Relaxed structures from a DFT study of Cl on O's site in amorphous In2O3

They can include metastable forms and reference structures, such as a clean host or a free molecule. Learned potentials proposed many of the starting structures, and made any amorphous part.

A periodic cell (ClIn72O107, charge +1), relaxed in r2SCAN:
180
Lattice="13.5484 0 0 0 13.5484 0 0 0 13.5484" pbc="T T T"
In 0.42 2.507 0.051
O 5.242 4.632 0.053
In 9.536 6.374 0.283
In 3.787 11.364 0.258
O 11 10.874 0.552
In 12.862 6.643 0.655
O 0.774 11.382 0.709
In 11.254 3.686 0.757
O 0.995 0.699 0.923
Cl 3.123 6.531 0.95
O 12.875 8.733 1.031
O 2.78 9.601 1.097
O 9.857 8.296 1.163
In 12.457 12.256 1.191
O 5.606 10.803 1.344
In 6.713 5.475 1.375
In 4.724 8.696 1.371
O 4.446 2.176 1.456
In 3.711 4.2 1.545
In 9.209 10.365 1.47
In 9.316 0.724 1.61
O 11.205 5.664 1.587
In 2.913 0.652 1.7
O 8.197 12.454 1.686
O 13.045 3.109 1.922
O 6.354 7.486 1.862
O 10.309 2.568 2.217
O 8.615 5.31 2.166
O 0.596 6.104 2.155
O 3.159 12.176 2.2
O 11.233 13.532 2.344
O 7.786 1.986 2.476
In 1.662 10.797 2.669
O 5.477 4.482 2.84
O 2.278 3.806 2.964
In 12.258 9.287 2.964
O 13.155 11.333 3.024
In 5.877 2.009 3.13
In 6.697 11.883 3.078
In 1.832 7.318 3.24
O 7.97 10.108 3.165
O 5.454 13.519 3.214
In 11.984 1.769 3.336
In 10.173 6.405 3.314
O 3.707 8.171 3.297
In 0.31 4.465 3.353
In 8.914 3.458 3.571
In 7.164 8.233 3.561
O 0.755 9.034 3.656
O 10.744 10.533 3.713
O 2.714 0.84 3.797
O 11.849 7.468 3.922
In 3.807 12.605 4.26
O 8.868 7.561 4.421
O 5.366 10.877 4.366
In 2.918 2.77 4.622
O 12.788 3.285 4.641
O 10.18 4.813 4.624
O 2.637 10.818 4.649
In 12.091 12.113 4.648
O 12.801 0.495 4.775
O 4.93 2.42 4.886
O 7.322 3.82 4.911
In 5.738 5.235 4.918
O 0.981 6.158 4.88
O 10.032 2.011 4.992
O 5.894 7.399 4.978
In 4.343 9.104 5.041
In 9.16 10.715 4.997
O 7.81 12.412 4.988
O 3.802 4.778 5.541
In 1.1 9.691 5.681
In 12.572 6.88 5.755
In 9.137 0.379 5.915
In 11.235 3.665 6.004
O 13.513 11.363 5.992
O 10.426 12.215 6
O 1.634 2.641 6.205
O 2.655 8.303 6.236
O 7.862 9.634 6.176
In 6.157 11.451 6.227
In 2.585 6.207 6.307
O 4.681 13.07 6.269
In 8.359 7.475 6.426
In 0.02 1.275 6.5
In 5.508 1.605 6.643
O 13.111 8.613 6.676
O 7.531 1.339 6.931
In 7.837 3.721 6.934
O 7.17 5.783 6.928
O 5.024 9.775 6.92
O 12.264 5.332 7.08
O 10.408 7.404 7.055
O 12.331 2.643 7.567
O 9.759 3.936 7.641
O 5.963 3.438 7.733
O 1.469 0.254 7.785
In 2.675 3.123 7.908
O 1.766 5.137 7.868
In 0.46 11.846 7.936
In 3.409 13.103 7.941
O 7.112 11.944 7.977
O 12.563 13.402 8.008
O 9.702 0.49 8.119
O 4.064 1.583 8.139
In 11.542 8.98 8.091
O 2.418 11.019 8.102
O 4.251 6.825 8.198
In 3.546 8.938 8.179
In 7.858 10.029 8.303
O 9.925 10.37 8.272
In 10.855 12.258 8.329
In 10.612 5.887 8.525
O 7.877 7.91 8.465
In 13.45 4.372 8.632
In 6.256 6.379 8.762
In 7.736 0.165 8.857
O 12.558 10.649 8.89
In 10.614 2.379 9.001
O 1.127 2.755 9.352
O 11.965 7.415 9.448
O 1.892 8.079 9.383
In 2.767 6.096 9.563
In 0.257 0.847 9.682
In 5.471 3.018 9.718
O 3.543 3.951 9.657
O 11.628 4.366 9.702
O 4.249 9.749 9.937
O 3.702 12.889 9.962
O 6.373 1.156 10.076
O 11.91 1.402 10.27
O 9.001 2.596 10.345
O 9.345 6.011 10.266
In 2.715 11.091 10.254
O 0.802 12.357 10.281
O 6.409 4.831 10.353
O 0.683 5.613 10.442
O 7.56 9.94 10.384
In 0.161 7.8 10.509
O 6.385 7.495 10.625
In 8.519 7.921 10.578
O 10.785 12.253 10.605
O 8.099 12.865 10.772
In 12.611 11.336 10.921
In 2.529 2.791 11.153
O 10.011 9.195 11.341
In 5.705 9.5 11.339
In 9.109 11.122 11.301
In 8.339 4.429 11.38
In 4.928 13.543 11.44
In 11.718 5.238 11.53
O 3.473 6.003 11.503
O 4.459 2.144 11.561
In 8.059 1.208 11.717
O 1.141 1.332 11.671
O 13.038 9.523 11.76
In 11.256 0.592 12.012
In 5.478 6.272 12.092
O 2.274 10.915 12.225
O 5.296 11.466 12.173
In 1.642 5.559 12.432
O 11.371 6.984 12.642
O 0.823 7.461 12.617
O 12.709 12.746 12.618
O 7.485 2.989 12.656
O 10.089 4.553 12.718
In 1.322 12.977 12.701
O 7.63 6.038 12.933
O 5.117 8.272 12.909
O 6.361 0.448 12.986
O 13.176 4.799 13.036
In 11.245 9.059 13.04
O 9.505 0.516 13.094
O 12 2.204 13.077
O 8.232 10.589 13.134
O 2.226 3.637 13.152
O 3.409 13.37 13.18
In 5.619 2.506 13.269
In 1.062 9.479 13.314
In 6.857 12.026 13.542

A periodic cell (ClIn72O107, charge +1), relaxed in HSE06:
180
Lattice="13.5484 0 0 0 13.5484 0 0 0 13.5484" pbc="T T T"
In 6.791 12.067 -0.001
In 0.425 2.553 0.051
O 5.254 4.67 0.097
In 9.551 6.349 0.265
In 3.761 11.372 0.257
O 10.945 10.822 0.583
In 12.87 6.639 0.663
O 0.729 11.38 0.706
In 11.231 3.674 0.789
O 1.033 0.764 0.899
Cl 3.098 6.514 0.949
O 12.854 8.72 1.049
O 9.806 8.283 1.062
O 2.762 9.613 1.08
In 12.397 12.195 1.199
In 9.096 10.289 1.332
O 5.586 10.806 1.338
In 6.736 5.57 1.388
In 4.707 8.706 1.373
O 4.485 2.213 1.477
In 9.307 0.704 1.598
O 11.204 5.662 1.578
O 8.164 12.447 1.647
In 2.925 0.667 1.685
In 3.812 4.263 1.67
O 13.026 3.091 1.924
O 6.378 7.575 1.886
O 10.287 2.554 2.224
O 8.629 5.293 2.15
O 0.579 6.097 2.183
O 3.112 12.183 2.182
O 11.224 0.003 2.284
O 7.794 1.931 2.535
In 1.634 10.796 2.655
O 5.513 4.643 2.871
O 2.304 3.798 2.979
In 12.262 9.256 2.999
O 13.141 11.331 3.028
In 5.88 1.857 3.111
In 6.742 11.821 3.087
In 1.815 7.313 3.249
O 8.068 10.094 3.151
O 5.455 13.411 3.179
In 0.322 4.43 3.339
In 10.165 6.35 3.328
O 3.678 8.165 3.286
In 11.953 1.749 3.355
In 8.895 3.429 3.598
In 7.169 8.273 3.615
O 0.751 9.03 3.663
O 2.785 0.839 3.773
O 11.834 7.419 3.926
O 10.891 10.443 3.99
In 3.805 12.562 4.231
O 8.818 7.452 4.432
O 5.414 10.804 4.358
In 2.95 2.75 4.628
O 12.777 3.28 4.624
O 10.187 4.763 4.616
O 2.651 10.794 4.612
In 12.15 12.069 4.734
O 12.789 0.479 4.787
O 4.97 2.4 4.836
O 7.342 3.867 4.949
In 5.758 5.272 4.933
O 0.993 6.157 4.889
O 10.039 1.994 4.996
O 5.864 7.424 4.974
In 4.333 9.077 5.042
In 9.193 10.739 5.041
O 7.821 12.388 4.983
O 3.83 4.778 5.546
In 1.122 9.675 5.679
In 12.592 6.872 5.752
In 9.143 0.382 5.931
In 11.244 3.661 6.011
O 0.069 11.376 6.022
O 10.433 12.257 6.031
O 1.647 2.608 6.183
O 2.656 8.284 6.246
O 7.891 9.611 6.161
In 6.135 11.437 6.223
O 4.667 13.045 6.237
In 2.59 6.186 6.302
In 0.015 1.263 6.507
In 8.39 7.471 6.451
In 5.524 1.619 6.617
O 13.095 8.624 6.635
O 7.518 1.292 6.917
O 4.985 9.782 6.915
In 7.847 3.77 6.955
O 7.167 5.813 6.96
O 12.27 5.338 7.083
O 10.407 7.399 7.092
O 12.33 2.643 7.562
O 9.77 3.938 7.646
O 6 3.407 7.738
O 1.463 0.259 7.798
In 2.646 3.094 7.905
O 1.776 5.118 7.859
In 3.402 13.108 7.915
In 0.473 11.842 7.979
O 7.117 11.931 7.95
O 12.568 13.391 8.005
O 9.685 0.498 8.141
O 4.053 1.579 8.056
In 11.558 8.993 8.073
O 2.433 11.036 8.135
O 4.263 6.839 8.228
In 3.542 8.942 8.202
O 9.941 10.381 8.244
In 7.885 10.037 8.284
In 10.852 12.278 8.348
O 7.867 7.937 8.47
In 13.452 4.379 8.633
In 10.638 5.906 8.562
In 7.709 0.158 8.842
In 6.259 6.416 8.783
O 12.554 10.65 8.889
In 10.604 2.381 9.004
O 1.103 2.751 9.341
O 11.987 7.449 9.432
O 1.885 8.049 9.364
O 3.533 3.915 9.637
In 2.772 6.084 9.553
In 0.241 0.84 9.68
In 5.474 3.041 9.713
O 11.647 4.386 9.721
O 3.737 12.908 9.933
O 4.216 9.736 9.977
O 6.366 1.177 10.057
O 9.311 6.027 10.245
O 11.886 1.374 10.257
O 6.403 4.851 10.341
In 2.742 11.137 10.273
O 0.779 12.345 10.26
O 9.013 2.626 10.354
O 0.702 5.613 10.437
O 7.544 9.959 10.354
In 0.17 7.789 10.508
O 6.399 7.513 10.649
In 8.512 7.937 10.569
O 10.777 12.224 10.604
O 8.107 12.899 10.754
In 12.603 11.338 10.921
In 2.51 2.769 11.13
In 5.706 9.517 11.345
In 9.08 11.136 11.269
In 4.915 0.025 11.438
In 8.336 4.447 11.369
O 9.965 9.203 11.371
O 3.494 6.002 11.482
O 1.142 1.29 11.63
O 4.448 2.156 11.555
In 11.756 5.167 11.581
In 8.052 1.232 11.696
O 13.02 9.53 11.766
In 11.277 0.638 12.037
In 5.477 6.292 12.1
O 2.24 10.959 12.228
O 5.259 11.483 12.17
In 1.669 5.578 12.416
O 7.447 3.005 12.606
O 11.398 6.956 12.628
O 0.839 7.481 12.606
O 12.678 12.753 12.638
O 10.089 4.543 12.723
In 1.295 12.997 12.735
O 7.631 6.046 12.94
O 5.121 8.282 12.918
O 6.344 0.479 12.97
O 12.023 2.306 13.009
In 11.243 9.027 13.025
O 9.514 0.597 13.082
O 2.188 3.633 13.055
O 13.219 4.832 13.06
O 8.136 10.63 13.065
In 5.593 2.561 13.247
O 3.404 13.377 13.192
In 1.044 9.492 13.304
